Relaxed structures from a DFT study of C on O's site next to a vacancy of O in Al2O3 (R-3c)

They can include metastable forms and reference structures, such as a clean host or a free molecule. Learned potentials proposed many of the starting structures, and made any amorphous part.

A periodic cell (Al76CO112, charge +1, net moment 1 μB), relaxed in DD-r2SCAN (32.2% exact exchange):
189
Lattice="4.7188 10.8976 -4.2966 7.0782 -9.5354 -4.2966 -11.797 -1.3622 -4.2966" pbc="T T T"
O -0.721 -1.47 -11.821
O 1.64 0.109 -11.81
O -0.908 1.367 -11.812
Al 0 -0.002 -10.993
Al 0.007 -2.726 -10.507
Al -2.347 1.372 -10.511
Al 2.353 1.361 -10.515
O -1.647 -5.321 -9.655
O 0.915 -4.09 -9.669
O -1.634 -2.823 -9.664
O 3.085 -2.836 -9.667
O 0.717 -1.255 -9.682
O -4.003 -1.246 -9.667
O 5.433 -1.244 -9.66
O -1.45 0 -9.672
O -3.992 1.251 -9.678
O 0.729 1.255 -9.653
O 5.432 1.252 -9.661
O -1.637 2.836 -9.663
O 3.08 2.829 -9.654
O -3.802 4.079 -9.665
O -1.635 5.336 -9.657
O -3.815 -4.063 -9.641
O 3.268 0.011 -9.646
O 0.919 4.076 -9.645
Al 2.35 -1.382 -8.852
Al 4.719 2.73 -8.895
Al -4.729 -5.436 -8.814
Al -0.005 -5.448 -8.834
Al -2.366 -1.363 -8.828
Al 7.078 -1.345 -8.831
Al -4.698 2.721 -8.815
Al -0.014 2.721 -8.827
Al -2.357 6.81 -8.827
Al -4.719 -8.165 -8.355
Al 2.359 -4.099 -8.354
Al -0.033 -0.014 -8.382
Al 4.716 -0.005 -8.351
Al 9.446 0.002 -8.367
Al -2.366 -4.087 -8.341
Al -4.709 0.01 -8.344
Al -2.351 4.089 -8.347
Al 2.363 4.09 -8.346
Al -4.722 8.172 -8.347
O 1.606 -0.178 -7.558
O 6.228 2.696 -7.577
O -0.916 -9.534 -7.519
O -3.081 -8.283 -7.513
O -5.443 -6.698 -7.503
O -0.728 -6.704 -7.515
O 1.442 -5.453 -7.519
O -3.276 -5.443 -7.496
O -5.451 -4.194 -7.511
O -0.727 -4.201 -7.515
O 3.99 -4.191 -7.513
O -3.086 -2.61 -7.515
O 1.634 -2.633 -7.521
O 6.335 -2.588 -7.513
O -5.626 -1.361 -7.528
O -0.92 -1.368 -7.524
O 3.79 -1.35 -7.502
O 8.513 -1.328 -7.509
O -3.078 -0.105 -7.523
O 6.347 -0.096 -7.516
O -5.439 1.477 -7.519
O -0.705 1.474 -7.525
O 3.978 1.504 -7.45
O 8.739 1.474 -7.528
O -3.261 2.722 -7.516
O 4.005 3.945 -7.462
O -5.415 3.98 -7.523
O -0.704 3.97 -7.512
O 8.725 3.978 -7.524
O -7.8 5.576 -7.516
O -3.075 5.56 -7.515
O 1.64 5.561 -7.516
O -5.627 6.806 -7.516
O -0.916 6.817 -7.517
O -3.087 8.066 -7.515
O 1.507 2.728 -7.449
Al 2.277 1.236 -6.795
Al -7.074 -6.81 -6.678
Al -2.363 -6.811 -6.681
Al 2.365 -6.811 -6.699
Al -4.722 -2.726 -6.681
Al -0.009 -2.731 -6.686
Al 4.709 -2.723 -6.675
Al 9.44 -2.664 -6.656
Al 7.144 1.328 -6.691
Al -7.097 1.383 -6.695
Al -2.345 1.364 -6.682
Al -4.708 5.449 -6.678
Al -0.001 5.46 -6.68
Al 4.72 5.465 -6.674
Al -2.363 9.536 -6.687
Al 4.948 2.743 -6.348
Al 2.361 -9.532 -6.216
Al -4.719 -5.453 -6.194
Al 0 -5.447 -6.213
Al 4.729 -5.447 -6.207
Al -7.078 -1.36 -6.206
Al -2.368 -1.368 -6.209
Al 2.348 -1.401 -6.217
Al 7.066 -1.365 -6.201
Al -4.717 2.722 -6.198
Al 0.022 2.738 -6.176
Al -9.475 2.758 -6.178
Al -2.359 6.816 -6.206
Al 2.347 6.828 -6.218
Al 7.085 6.792 -6.204
O 3.092 -8.057 -5.385
O 0.913 -6.807 -5.371
O 5.637 -6.813 -5.375
O -1.627 -5.572 -5.353
O 3.084 -5.555 -5.374
O -8.713 -3.988 -5.367
O -4 -3.978 -5.366
O 0.722 -3.982 -5.368
O 5.434 -3.965 -5.364
O -6.17 -2.723 -5.373
O -1.448 -2.731 -5.375
O 3.265 -2.716 -5.36
O -8.72 -1.474 -5.38
O -4.003 -1.473 -5.373
O 0.723 -1.481 -5.379
O 5.429 -1.459 -5.37
O -6.362 0.114 -5.377
O -1.644 0.105 -5.383
O 3.086 0.199 -5.391
O 0.937 1.315 -5.437
O -8.531 1.371 -5.382
O -3.802 1.363 -5.37
O 5.628 1.39 -5.382
O -6.354 2.616 -5.366
O -1.62 2.612 -5.365
O -3.992 4.195 -5.367
O 0.724 4.248 -5.374
O 5.444 4.171 -5.377
O -1.455 5.458 -5.365
O 3.276 5.453 -5.375
O 0.714 6.724 -5.373
O 5.444 6.687 -5.364
O 3.078 8.28 -5.37
O 0.91 9.545 -5.373
O 7.787 -5.541 -5.332
Al 4.732 -8.173 -4.545
Al -2.364 -4.088 -4.538
Al 2.355 -4.091 -4.53
Al -9.443 0.002 -4.545
Al -4.724 0.002 -4.541
Al -0.033 -0.024 -4.544
Al 4.744 0.011 -4.533
Al -2.358 4.083 -4.53
Al 4.715 8.174 -4.529
Al 2.301 4.315 -4.402
Al 2.393 -6.799 -4.087
Al -4.723 -2.721 -4.059
Al -0.004 -2.737 -4.058
Al 4.714 -2.723 -4.051
Al -7.08 1.364 -4.067
Al -2.364 1.359 -4.057
Al 2.319 1.171 -3.976
Al -0.048 5.482 -4.047
Al 4.757 5.479 -4.04
C 1.722 2.819 -3.38
O 4.02 1.244 -3.254
O 1.636 -5.362 -3.219
O -0.916 -4.094 -3.22
O 3.802 -4.09 -3.219
O 1.63 -2.866 -3.214
O -3.087 -2.835 -3.226
O -0.746 -1.277 -3.231
O -5.448 -1.25 -3.221
O 3.983 -1.246 -3.232
O 1.409 -0.125 -3.22
O -3.281 -0.002 -3.229
O -0.732 1.217 -3.23
O -5.447 1.251 -3.221
O -3.08 2.836 -3.227
O -0.923 4.099 -3.215
O 3.859 4.162 -3.213
O 1.596 5.472 -3.195
Al -2.369 -1.361 -2.394
Al 2.361 -1.415 -2.36
Al 0.015 2.703 -2.392
Al -0.006 -0.022 -1.908
O 0.913 -1.379 -1.062
O -1.638 -0.117 -1.079
O 0.713 1.451 -1.06

A periodic cell (Al76CO112), relaxed in DD-r2SCAN (32.2% exact exchange):
189
Lattice="4.7188 10.8976 -4.2966 7.0782 -9.5354 -4.2966 -11.797 -1.3622 -4.2966" pbc="T T T"
O -0.725 -1.467 -11.819
O 1.637 0.105 -11.809
O -0.922 1.364 -11.804
Al -0.002 0.009 -10.976
Al 0.007 -2.718 -10.501
Al -2.367 1.36 -10.504
Al 2.359 1.358 -10.497
O -1.615 -5.348 -9.692
O 0.911 -4.086 -9.672
O -1.631 -2.835 -9.674
O 3.075 -2.836 -9.668
O 0.721 -1.251 -9.668
O 5.442 -1.251 -9.668
O -3.992 -1.25 -9.667
O -1.451 -0.002 -9.668
O 3.273 -0.009 -9.664
O -4.008 1.253 -9.658
O 0.716 1.25 -9.665
O 5.453 1.253 -9.674
O -1.657 2.831 -9.661
O 3.079 2.838 -9.671
O -3.83 4.087 -9.665
O 0.908 4.091 -9.662
O -1.653 5.336 -9.66
O -3.803 -4.067 -9.639
Al 0.003 -5.45 -8.83
Al -4.742 -5.416 -8.795
Al -2.361 -1.359 -8.829
Al 2.357 -1.361 -8.827
Al 7.079 -1.354 -8.828
Al -4.731 2.714 -8.827
Al -0.012 2.727 -8.836
Al 4.719 2.718 -8.849
Al -2.363 6.803 -8.823
Al -4.739 -8.165 -8.356
Al -2.361 -4.078 -8.352
Al 2.362 -4.087 -8.354
Al 0 0.004 -8.353
Al 4.719 -0.007 -8.359
Al 9.428 0.019 -8.359
Al -2.378 4.082 -8.356
Al 2.353 4.085 -8.363
Al -4.709 8.18 -8.358
Al -4.732 -0.007 -8.35
O 4.009 1.465 -7.558
O 4.008 3.987 -7.553
O -0.912 -9.554 -7.48
O -3.091 -8.285 -7.502
O -5.456 -6.695 -7.485
O -0.717 -6.688 -7.497
O 1.446 -5.456 -7.534
O -3.267 -5.437 -7.506
O -5.446 -4.199 -7.506
O -0.721 -4.195 -7.527
O 3.996 -4.201 -7.523
O -3.067 -2.611 -7.511
O 1.635 -2.618 -7.522
O 6.348 -2.597 -7.517
O -5.596 -1.397 -7.519
O -0.914 -1.358 -7.519
O 3.805 -1.368 -7.52
O 8.522 -1.326 -7.514
O -3.092 -0.106 -7.515
O 1.641 -0.111 -7.525
O 6.354 -0.105 -7.521
O -5.518 1.47 -7.513
O -0.742 1.473 -7.527
O 8.71 1.482 -7.518
O -3.314 2.72 -7.52
O 1.432 2.726 -7.541
O 6.17 2.733 -7.513
O -5.488 3.987 -7.534
O -0.747 3.975 -7.535
O 8.706 3.977 -7.513
O -7.787 5.555 -7.532
O -3.098 5.554 -7.518
O 1.644 5.559 -7.508
O -5.635 6.815 -7.527
O -0.921 6.808 -7.52
O -3.08 8.057 -7.516
Al 4.716 5.444 -6.751
Al -7.085 -6.818 -6.677
Al -2.369 -6.81 -6.678
Al 2.373 -6.804 -6.685
Al -4.695 -2.736 -6.675
Al 0.002 -2.723 -6.686
Al 4.717 -2.73 -6.685
Al 9.433 -2.691 -6.694
Al -2.374 1.364 -6.678
Al 2.372 1.372 -6.695
Al 7.08 1.356 -6.68
Al -0.021 5.449 -6.691
Al -4.723 5.453 -6.673
Al -2.352 9.526 -6.673
Al -7.128 1.212 -6.572
Al 2.367 -9.534 -6.205
Al -4.731 -5.455 -6.192
Al -0.004 -5.451 -6.207
Al 4.753 -5.467 -6.207
Al -7.06 -1.423 -6.207
Al -2.352 -1.357 -6.201
Al 2.364 -1.356 -6.208
Al 7.079 -1.361 -6.206
Al -4.749 2.71 -6.21
Al -0.013 2.71 -6.225
Al 4.739 2.714 -6.242
Al -2.365 6.812 -6.201
Al 2.347 6.818 -6.199
Al 7.097 6.824 -6.233
Al -9.543 2.749 -6.079
O 3.128 2.62 -5.507
O 3.085 -8.062 -5.372
O 0.92 -6.813 -5.377
O 5.632 -6.813 -5.357
O -1.639 -5.554 -5.367
O 3.089 -5.56 -5.38
O -8.715 -3.976 -5.371
O -3.994 -3.983 -5.363
O 0.721 -3.982 -5.375
O 5.435 -3.972 -5.364
O -6.152 -2.745 -5.36
O -1.442 -2.725 -5.37
O 3.271 -2.726 -5.376
O -8.704 -1.476 -5.367
O -3.985 -1.48 -5.362
O 0.723 -1.476 -5.38
O 5.447 -1.482 -5.371
O -1.634 0.117 -5.367
O 3.103 0.104 -5.373
O -3.821 1.36 -5.376
O 0.919 1.356 -5.412
O 5.642 1.355 -5.379
O -6.406 2.614 -5.427
O -1.647 2.616 -5.379
O -4.012 4.188 -5.38
O 0.669 4.227 -5.438
O -1.463 5.461 -5.369
O 0.712 6.719 -5.384
O 5.444 6.764 -5.422
O 3.083 8.286 -5.369
O 0.918 9.542 -5.372
O 7.749 -5.518 -5.275
O -6.347 0.064 -5.342
O 5.411 4.217 -5.34
O 3.292 5.43 -5.328
O -8.472 1.367 -5.238
Al 2.264 4.037 -4.66
Al 2.361 -4.089 -4.553
Al 4.728 -8.164 -4.539
Al -2.358 -4.085 -4.532
Al -9.444 -0.005 -4.525
Al -4.706 -0.008 -4.527
Al 0.026 0.016 -4.544
Al 4.742 -0.022 -4.539
Al -2.358 4.092 -4.535
Al 4.716 8.244 -4.543
Al 4.807 5.62 -4.201
Al 2.367 -6.814 -4.07
Al -4.717 -2.728 -4.052
Al 0.002 -2.711 -4.064
Al 4.714 -2.736 -4.062
Al -2.336 1.369 -4.053
Al 2.421 1.349 -4.045
Al -7.09 1.35 -3.991
Al 0.011 5.469 -4.042
O 1.637 -5.344 -3.229
O -0.917 -4.083 -3.219
O 3.801 -4.096 -3.225
O -3.078 -2.833 -3.22
O 1.641 -2.839 -3.235
O -5.431 -1.255 -3.215
O 4.005 -1.287 -3.215
O -0.724 -1.247 -3.225
O -3.266 0.009 -3.223
O 1.453 -0.036 -3.243
O 4.086 1.159 -3.222
O -5.438 1.26 -3.226
O -0.687 1.27 -3.231
O -3.074 2.834 -3.228
C 1.976 2.933 -3.188
O -0.902 4.096 -3.221
O 1.622 5.472 -3.226
Al -2.352 -1.355 -2.389
Al 2.358 -1.363 -2.394
Al 0.147 2.754 -2.44
Al 0.01 0.031 -1.924
O 0.92 -1.339 -1.08
O -1.632 -0.107 -1.077
O 0.719 1.473 -1.044

A periodic cell (Al76CO112, charge +2), relaxed in r2SCAN:
189
Lattice="4.7594 10.9914 -4.332 7.1392 -9.6175 -4.332 -11.8986 -1.3739 -4.332" pbc="T T T"
O -0.728 -1.498 -11.905
O 1.638 0.119 -11.921
O -0.914 1.375 -11.922
Al -0.005 0.001 -11.074
Al 0.007 -2.74 -10.578
Al -2.37 1.38 -10.587
Al 2.377 1.371 -10.603
O -3.834 -4.137 -9.763
O -4.012 -1.273 -9.753
O 3.306 -0.004 -9.759
O 5.496 1.249 -9.772
O -1.628 -5.345 -9.731
O 0.923 -4.112 -9.736
O -1.65 -2.854 -9.749
O 3.114 -2.859 -9.738
O 0.738 -1.25 -9.737
O 5.502 -1.289 -9.747
O -1.446 0.011 -9.741
O -4.015 1.26 -9.744
O 0.741 1.272 -9.73
O -1.637 2.867 -9.722
O 3.097 2.854 -9.745
O -3.828 4.124 -9.735
O 0.922 4.121 -9.73
O -1.638 5.382 -9.724
Al -4.771 -5.498 -8.91
Al 0.019 -5.483 -8.881
Al -2.37 -1.369 -8.908
Al 2.389 -1.365 -8.905
Al 7.145 -1.388 -8.9
Al -4.741 2.741 -8.902
Al 0.014 2.746 -8.919
Al 4.771 2.739 -8.939
Al -2.395 6.882 -8.919
Al -4.766 -8.247 -8.463
Al -2.379 -4.109 -8.407
Al 2.363 -4.105 -8.409
Al -4.751 0 -8.428
Al 0.005 -0.002 -8.42
Al 4.786 -0.018 -8.448
Al 9.523 -0.011 -8.419
Al -2.383 4.123 -8.414
Al 2.395 4.12 -8.421
Al -4.771 8.245 -8.417
O -0.935 -9.608 -7.598
O -3.119 -8.35 -7.601
O -5.483 -6.761 -7.594
O -0.741 -6.758 -7.587
O -3.302 -5.502 -7.592
O 1.448 -5.488 -7.574
O -5.487 -4.234 -7.579
O -0.732 -4.228 -7.566
O 3.994 -4.206 -7.577
O -3.112 -2.637 -7.579
O 1.639 -2.608 -7.574
O 6.391 -2.617 -7.561
O -5.683 -1.37 -7.585
O -0.924 -1.369 -7.58
O 3.83 -1.357 -7.581
O 8.595 -1.407 -7.6
O -3.11 -0.116 -7.582
O 6.428 -0.121 -7.59
O -5.485 1.485 -7.58
O -0.725 1.485 -7.554
O 4.088 1.474 -7.637
O 8.804 1.475 -7.58
O -3.294 2.749 -7.571
O 6.252 2.74 -7.592
O -5.484 4.008 -7.57
O 4.056 4.004 -7.602
O 8.801 4.01 -7.574
O -7.871 5.585 -7.581
O -3.092 5.607 -7.559
O -5.683 6.864 -7.574
O -0.95 6.921 -7.597
O -3.122 8.134 -7.582
O 1.643 -0.06 -7.539
O 1.462 2.769 -7.493
O -0.688 4.023 -7.505
O 1.627 5.556 -7.524
Al 2.497 1.397 -6.799
Al 4.778 5.484 -6.756
Al -0.061 5.611 -6.831
Al -2.387 9.624 -6.761
Al -7.134 -6.867 -6.74
Al -2.388 -6.876 -6.743
Al 2.365 -6.874 -6.738
Al -4.764 -2.747 -6.75
Al -0.009 -2.738 -6.733
Al 4.726 -2.733 -6.722
Al 9.528 -2.736 -6.738
Al -7.123 1.362 -6.726
Al -2.409 1.357 -6.732
Al 7.171 1.356 -6.747
Al -4.759 5.496 -6.728
Al 2.384 -9.628 -6.262
Al -4.758 -5.496 -6.261
Al -7.147 -1.384 -6.255
Al -2.385 -1.377 -6.259
Al 2.359 -1.368 -6.252
Al -0.072 2.689 -6.279
Al 4.864 2.74 -6.303
Al 2.393 6.841 -6.252
Al -2.402 6.877 -6.254
Al 7.142 6.866 -6.251
Al -0.007 -5.488 -6.244
Al 4.722 -5.475 -6.23
Al 7.138 -1.372 -6.247
Al -9.489 2.841 -6.158
Al -4.766 2.752 -6.249
O 7.87 -5.618 -5.48
O -8.648 1.377 -5.473
O 3.256 2.577 -5.499
O 3.109 -8.138 -5.417
O 0.92 -6.871 -5.424
O 5.665 -6.87 -5.427
O -1.663 -5.608 -5.405
O 3.093 -5.602 -5.404
O -8.798 -4.011 -5.411
O -4.032 -4.019 -5.405
O 0.723 -3.998 -5.406
O 5.47 -3.997 -5.399
O -6.222 -2.748 -5.427
O -1.463 -2.743 -5.407
O 3.288 -2.733 -5.406
O -8.799 -1.484 -5.421
O -4.037 -1.487 -5.419
O 0.715 -1.452 -5.401
O 5.489 -1.485 -5.413
O -6.433 0.115 -5.417
O -1.657 0.109 -5.415
O 3.109 0.115 -5.425
O -3.854 1.365 -5.414
O 5.717 1.356 -5.428
O -6.428 2.638 -5.414
O -1.672 2.632 -5.398
O -4.037 4.237 -5.411
O 5.508 4.233 -5.412
O -1.373 5.437 -5.412
O 3.312 5.459 -5.427
O 0.742 6.62 -5.388
O 5.484 6.751 -5.413
O 3.102 8.325 -5.408
O 0.917 9.584 -5.422
O 0.9 1.51 -5.241
Al 4.756 -8.252 -4.574
Al -2.38 -4.114 -4.58
Al 2.375 -4.114 -4.564
Al -9.537 0.001 -4.59
Al -4.782 -0.006 -4.575
Al 4.795 -0.009 -4.582
Al 2.595 4.024 -4.616
Al -2.409 4.119 -4.551
Al 4.758 8.238 -4.569
Al -0.061 -0.039 -4.493
C 1.048 2.897 -4.195
Al 2.394 -6.867 -4.092
Al -0.003 -2.767 -4.081
Al -4.76 -2.723 -4.116
Al 4.754 -2.747 -4.078
Al 2.463 1.297 -4.122
Al -7.14 1.379 -4.079
Al -2.434 1.355 -4.082
Al 4.797 5.508 -4.091
Al -0.046 5.528 -3.961
O -5.503 -1.265 -3.265
O 4.023 -1.252 -3.252
O 1.45 0.013 -3.25
O -5.495 1.261 -3.254
O 4.037 1.269 -3.251
O 1.659 -5.386 -3.247
O -0.936 -4.145 -3.248
O 3.838 -4.118 -3.237
O -3.127 -2.895 -3.234
O 1.644 -2.861 -3.241
O -0.736 -1.3 -3.227
O -3.325 -0.029 -3.248
O -0.832 1.179 -3.211
O -3.135 2.859 -3.249
O 3.819 4.084 -3.239
O -1.029 4.195 -3.198
O 1.645 5.285 -3.248
Al -0.118 2.73 -2.515
Al -2.392 -1.398 -2.399
Al 2.371 -1.376 -2.402
Al -0.02 -0.008 -1.89
O 0.915 -1.376 -1.076
O -1.663 -0.138 -1.064
O 0.729 1.503 -1.142

A periodic cell (Al76CO112, charge +1, net moment 1 μB), relaxed in r2SCAN:
189
Lattice="4.7594 10.9914 -4.332 7.1392 -9.6175 -4.332 -11.8986 -1.3739 -4.332" pbc="T T T"
O -0.727 -1.483 -11.919
O 1.654 0.11 -11.907
O -0.916 1.379 -11.909
Al 0 -0.002 -11.085
Al 0.007 -2.749 -10.591
Al -2.368 1.384 -10.596
Al 2.373 1.372 -10.599
O 0.724 -1.266 -9.761
O -1.462 0 -9.751
O -4.026 1.262 -9.757
O -1.661 -5.368 -9.736
O -3.848 -4.099 -9.721
O 0.923 -4.125 -9.748
O 3.111 -2.86 -9.747
O -1.648 -2.848 -9.744
O -4.038 -1.257 -9.747
O 5.48 -1.254 -9.74
O 3.297 0.011 -9.726
O 0.735 1.266 -9.733
O 5.479 1.263 -9.741
O -1.651 2.86 -9.743
O 3.106 2.853 -9.734
O -3.835 4.114 -9.745
O 0.927 4.111 -9.724
O -1.65 5.382 -9.736
Al 4.759 2.754 -8.971
Al -4.77 -5.482 -8.888
Al -0.005 -5.495 -8.909
Al -2.386 -1.375 -8.902
Al 2.37 -1.393 -8.926
Al 7.14 -1.357 -8.906
Al -4.738 2.744 -8.89
Al -0.016 2.744 -8.903
Al -2.378 6.869 -8.902
Al -4.759 -8.235 -8.422
Al -2.387 -4.123 -8.408
Al 2.379 -4.134 -8.421
Al -4.749 0.01 -8.411
Al -0.033 -0.014 -8.449
Al 4.757 -0.006 -8.418
Al 9.527 0.002 -8.433
Al -2.371 4.125 -8.414
Al 2.383 4.125 -8.412
Al -4.763 8.242 -8.413
O -0.924 -9.616 -7.581
O -3.108 -8.355 -7.575
O -5.49 -6.755 -7.565
O -0.734 -6.762 -7.578
O -3.304 -5.49 -7.558
O 1.455 -5.5 -7.581
O -5.498 -4.23 -7.572
O -0.733 -4.237 -7.577
O 4.025 -4.228 -7.575
O 1.648 -2.655 -7.582
O -3.113 -2.633 -7.577
O 6.39 -2.611 -7.574
O -5.674 -1.372 -7.59
O -0.928 -1.38 -7.586
O 3.823 -1.362 -7.563
O 8.587 -1.34 -7.571
O 1.621 -0.177 -7.62
O -3.104 -0.107 -7.585
O 6.402 -0.097 -7.578
O -5.485 1.49 -7.581
O -0.712 1.487 -7.588
O 8.814 1.487 -7.59
O -3.289 2.746 -7.578
O 6.28 2.72 -7.637
O -5.462 4.014 -7.585
O -0.71 4.004 -7.575
O 8.8 4.012 -7.586
O -7.866 5.624 -7.578
O -3.101 5.608 -7.577
O 1.654 5.608 -7.577
O -5.675 6.864 -7.578
O -0.924 6.875 -7.579
O -3.113 8.135 -7.577
O 4.012 1.515 -7.513
O 1.52 2.751 -7.509
O 4.038 3.979 -7.524
Al 2.386 -6.869 -6.756
Al 2.299 1.249 -6.849
Al -7.157 1.394 -6.752
Al -7.136 -6.869 -6.736
Al -2.383 -6.87 -6.738
Al -0.009 -2.755 -6.743
Al -4.763 -2.75 -6.738
Al 4.75 -2.747 -6.731
Al 9.521 -2.688 -6.714
Al 7.205 1.34 -6.748
Al -2.365 1.376 -6.739
Al -4.748 5.496 -6.735
Al -0.001 5.507 -6.738
Al 4.76 5.512 -6.73
Al -2.383 9.618 -6.744
Al 4.987 2.766 -6.398
Al 2.382 -9.614 -6.265
Al 0 -5.494 -6.262
Al 4.77 -5.494 -6.255
Al -7.138 -1.372 -6.255
Al -2.388 -1.38 -6.258
Al 2.368 -1.413 -6.266
Al 7.127 -1.377 -6.25
Al -2.379 6.875 -6.255
Al 2.368 6.886 -6.267
Al 7.146 6.851 -6.253
Al -4.76 -5.5 -6.243
Al -4.757 2.745 -6.247
Al -9.557 2.78 -6.228
Al 0.022 2.762 -6.226
O 0.945 1.328 -5.48
O 3.118 -8.127 -5.429
O 0.921 -6.866 -5.415
O 5.686 -6.872 -5.42
O -1.642 -5.62 -5.396
O 3.111 -5.603 -5.418
O 7.854 -5.589 -5.377
O -8.788 -4.022 -5.412
O -4.034 -4.012 -5.41
O 0.728 -4.016 -5.412
O 5.481 -3.999 -5.408
O -1.46 -2.755 -5.419
O -6.223 -2.747 -5.417
O 3.293 -2.739 -5.404
O -8.795 -1.487 -5.424
O -4.037 -1.485 -5.417
O 0.729 -1.494 -5.424
O 5.476 -1.471 -5.414
O -6.417 0.115 -5.421
O -1.657 0.106 -5.428
O 3.112 0.2 -5.433
O -8.605 1.382 -5.427
O -3.834 1.375 -5.414
O 5.676 1.401 -5.426
O -6.408 2.638 -5.41
O -1.635 2.634 -5.409
O -4.027 4.232 -5.411
O 5.491 4.208 -5.421
O 0.729 4.283 -5.418
O -1.467 5.505 -5.409
O 3.304 5.499 -5.418
O 5.491 6.745 -5.408
O 0.719 6.781 -5.418
O 3.105 8.351 -5.414
O 0.918 9.627 -5.418
Al 4.772 -8.243 -4.585
Al -2.384 -4.123 -4.577
Al 2.375 -4.126 -4.569
Al -9.524 0.001 -4.584
Al -4.764 0.002 -4.58
Al -0.033 -0.025 -4.583
Al 4.783 0.012 -4.572
Al -2.379 4.119 -4.569
Al 4.755 8.245 -4.568
Al 2.322 4.344 -4.44
Al 2.413 -6.857 -4.118
Al -0.004 -2.761 -4.089
Al -4.763 -2.744 -4.091
Al 4.755 -2.746 -4.082
Al -7.14 1.375 -4.097
Al -2.384 1.371 -4.089
Al -0.047 5.529 -4.079
Al 4.797 5.526 -4.071
Al 2.337 1.188 -4.007
C 1.736 2.845 -3.402
O -3.113 -2.86 -3.252
O -0.751 -1.287 -3.257
O 4.017 -1.257 -3.258
O -3.309 -0.002 -3.255
O -0.738 1.228 -3.257
O 4.054 1.256 -3.28
O -3.106 2.86 -3.254
O 1.649 -5.407 -3.245
O -0.924 -4.13 -3.246
O 3.835 -4.125 -3.246
O 1.645 -2.891 -3.241
O -5.494 -1.26 -3.248
O 1.421 -0.124 -3.246
O -5.493 1.262 -3.247
O -0.931 4.134 -3.242
O 3.894 4.195 -3.24
O 1.611 5.518 -3.224
Al -2.389 -1.373 -2.416
Al 2.381 -1.426 -2.383
Al 0.017 2.727 -2.416
Al -0.006 -0.022 -1.921
O 0.921 -1.391 -1.071
O -1.652 -0.118 -1.088
O 0.72 1.464 -1.069
